Relaxed structures: P63mc BeO(10-10) on Pnma GeS(100)

4 cells of BeO(10-10) on 3 of GeS(100), with [0001] along [001]; the film is strained by +1.0% and +0.5% in the plane and −0.2% along its normal. The learned potential PET-MAD placed the film on the substrate, for up to three pairs of terminations. DFT then relaxed up to 6 Å on each side of the interface, with the rest of the substrate held and the rest of the film rigid, and the same atoms of each slab alone.

The strained slab of P63mc BeO(10-10) alone (56 Be and 56 O atoms), relaxed in r2SCAN+rVV10:
112
Lattice="0 4.4093 0 -10.8062 0 0 0 0 28" pbc="T T F"
O -9.284 0.675 6.697
O -6.582 0.675 6.697
O -3.881 0.675 6.697
O -1.179 0.675 6.697
Be -9.284 3.598 6.906
Be -6.582 3.598 6.906
Be -3.881 3.598 6.906
Be -1.179 3.598 6.906
Be -10.635 1.234 7.312
Be -7.933 1.234 7.312
Be -5.231 1.234 7.312
Be -2.53 1.234 7.312
O -10.634 2.911 7.374
O -7.933 2.911 7.374
O -5.231 2.911 7.374
O -2.53 2.911 7.374
O -10.634 0.701 8.982
O -7.933 0.701 8.982
O -5.231 0.7 8.982
O -2.53 0.7 8.982
Be -10.634 3.468 9.005
Be -7.933 3.468 9.005
Be -5.231 3.468 9.005
Be -2.529 3.468 9.005
Be -9.284 1.235 9.725
Be -6.582 1.235 9.725
Be -3.88 1.235 9.725
Be -1.179 1.235 9.725
O -9.283 2.909 9.73
O -6.582 2.909 9.73
O -3.88 2.909 9.73
O -1.178 2.909 9.73
O -9.283 0.706 11.289
O -6.581 0.706 11.289
O -3.88 0.706 11.289
O -1.178 0.706 11.289
Be -9.283 3.452 11.289
Be -6.581 3.452 11.289
Be -3.88 3.452 11.289
Be -1.178 3.452 11.289
Be -10.634 1.248 12.06
Be -7.932 1.248 12.06
Be -5.231 1.248 12.06
Be -2.529 1.248 12.06
O -10.634 2.911 12.06
O -7.932 2.911 12.06
O -5.231 2.911 12.06
O -2.529 2.911 12.06
O -10.634 0.706 13.613
O -7.932 0.706 13.613
O -5.231 0.706 13.613
O -2.529 0.706 13.613
Be -10.634 3.452 13.613
Be -7.932 3.452 13.613
Be -5.231 3.452 13.613
Be -2.529 3.452 13.613
Be -9.283 1.248 14.384
Be -6.581 1.248 14.384
Be -3.88 1.248 14.384
Be -1.178 1.248 14.384
O -9.283 2.911 14.384
O -6.581 2.911 14.384
O -3.88 2.911 14.384
O -1.178 2.911 14.384
O -9.283 0.706 15.937
O -6.581 0.706 15.937
O -3.88 0.706 15.937
O -1.178 0.706 15.937
Be -9.283 3.452 15.937
Be -6.581 3.452 15.937
Be -3.88 3.452 15.937
Be -1.178 3.452 15.937
Be -10.634 1.248 16.708
Be -7.932 1.248 16.708
Be -5.231 1.248 16.708
Be -2.529 1.248 16.708
O -10.634 2.911 16.708
O -7.932 2.911 16.708
O -5.231 2.911 16.708
O -2.529 2.911 16.708
O -10.634 0.702 18.263
O -7.933 0.702 18.263
O -5.231 0.702 18.263
O -2.529 0.702 18.263
Be -10.634 3.441 18.267
Be -7.933 3.441 18.267
Be -5.231 3.441 18.267
Be -2.53 3.441 18.267
Be -9.283 1.263 18.985
Be -6.582 1.263 18.985
Be -3.88 1.263 18.985
Be -1.179 1.263 18.985
O -9.284 2.905 19.011
O -6.583 2.905 19.011
O -3.881 2.905 19.011
O -1.179 2.905 19.011
O -9.285 0.702 20.613
O -6.583 0.702 20.613
O -3.881 0.702 20.613
O -1.18 0.702 20.613
Be -9.283 3.436 20.669
Be -6.582 3.436 20.669
Be -3.88 3.436 20.669
Be -1.179 3.436 20.669
Be -10.635 1.39 21.077
Be -7.933 1.39 21.077
Be -5.232 1.39 21.077
Be -2.53 1.39 21.077
O -10.634 2.878 21.291
O -7.933 2.878 21.291
O -5.231 2.878 21.291
O -2.53 2.878 21.291
